Relaxed structures: In0.25Ga0.75As0.3125Sb0.6875/AlAs0.125Sb0.875 on InAs(001)

Each layer is strained to the substrate's lattice, and an alloy is one quasirandom cell.

A superlattice of the two layers (Al24As10Ga17In7Sb38), relaxed in r2SCAN:
96
Lattice="8.6069 0 0 0 8.6069 0 0 0 36.5282" pbc="T T T"
Ga 4.255 4.189 0.567
Ga 0.063 4.287 0.631
Ga 4.333 0.096 0.674
In 8.536 0.023 0.761
Sb 6.45 4.274 2.045
As 6.319 0.036 2.133
Sb 2.173 4.26 2.217
Sb 2.244 0.041 2.305
Ga 2.182 6.435 3.722
In 6.426 6.539 3.689
In 6.441 2.074 3.765
Ga 2.176 2.17 3.844
Sb 0.105 6.484 5.327
Sb 4.203 6.475 5.35
Sb 0.085 2.118 5.426
Sb 4.231 2.132 5.457
Ga 0.05 4.33 6.87
Ga 4.277 4.35 6.852
Ga 0.164 8.572 6.973
Ga 4.173 8.556 6.962
Sb 6.442 4.405 8.31
Sb 6.459 8.494 8.329
Sb 2.19 4.313 8.431
As 2.183 8.578 8.461
Ga 2.258 2.052 9.851
In 6.336 2.154 9.907
Ga 2.178 6.534 9.911
Ga 6.435 6.441 9.963
As 0.017 6.408 11.232
Sb 0.106 2.209 11.334
As 4.286 6.48 11.316
As 4.183 2.115 11.412
Ga 4.237 4.331 12.664
Ga 0.068 4.438 12.712
In 8.555 8.488 12.84
Ga 4.303 8.568 12.758
Sb 6.447 4.332 14.115
As 6.314 8.578 14.185
Sb 2.163 4.361 14.322
Sb 2.239 8.56 14.416
In 6.434 2.063 15.751
Ga 2.171 2.177 15.826
In 6.413 6.542 15.825
Ga 2.183 6.436 15.949
Sb 0.08 2.116 17.411
Sb 4.222 2.14 17.45
Sb 0.064 6.495 17.5
Sb 4.232 6.477 17.546
Al 0.009 4.269 18.951
Al 4.291 4.283 18.98
Al 0.142 0.042 19.075
Al 4.164 0.031 19.064
As 2.167 0.043 20.55
Sb 6.443 0.042 20.468
Sb 2.152 4.28 20.522
Sb 6.45 4.266 20.496
Al 2.156 6.562 21.916
Al 2.241 2.066 22.027
Al 6.453 6.468 21.966
Al 6.347 2.141 22.088
Sb 0.005 2.139 23.497
As 4.282 2.137 23.493
Sb 0.013 6.474 23.482
Sb 4.291 6.469 23.487
Al 4.303 0.103 24.944
Al 4.291 4.199 24.927
Al 8.601 0.003 25.039
Al 0.007 4.306 25.018
Sb 2.171 0.015 26.527
Sb 6.431 0.016 26.536
Sb 2.172 4.291 26.531
Sb 6.432 4.291 26.541
Al 2.148 2.15 28.082
Al 6.461 2.137 28.111
Al 2.164 6.459 28.063
Al 6.442 6.474 28.091
Sb 0.018 2.135 29.649
Sb 4.287 2.123 29.629
Sb 0.017 6.477 29.648
Sb 4.286 6.488 29.632
Al 4.292 4.305 31.106
Al 4.209 0.003 31.228
Al 0.01 4.293 31.178
Al 0.108 0.018 31.254
As 2.178 0.026 32.677
Sb 6.444 0.016 32.695
Sb 2.191 4.292 32.694
Sb 6.414 4.28 32.669
Al 2.18 6.576 34.085
Al 2.275 2.046 34.168
Al 6.434 6.441 34.188
Al 6.323 2.157 34.263
Sb 0.022 2.199 35.588
Sb 0.035 6.416 35.627
As 4.275 2.106 35.686
Sb 4.275 6.484 35.711
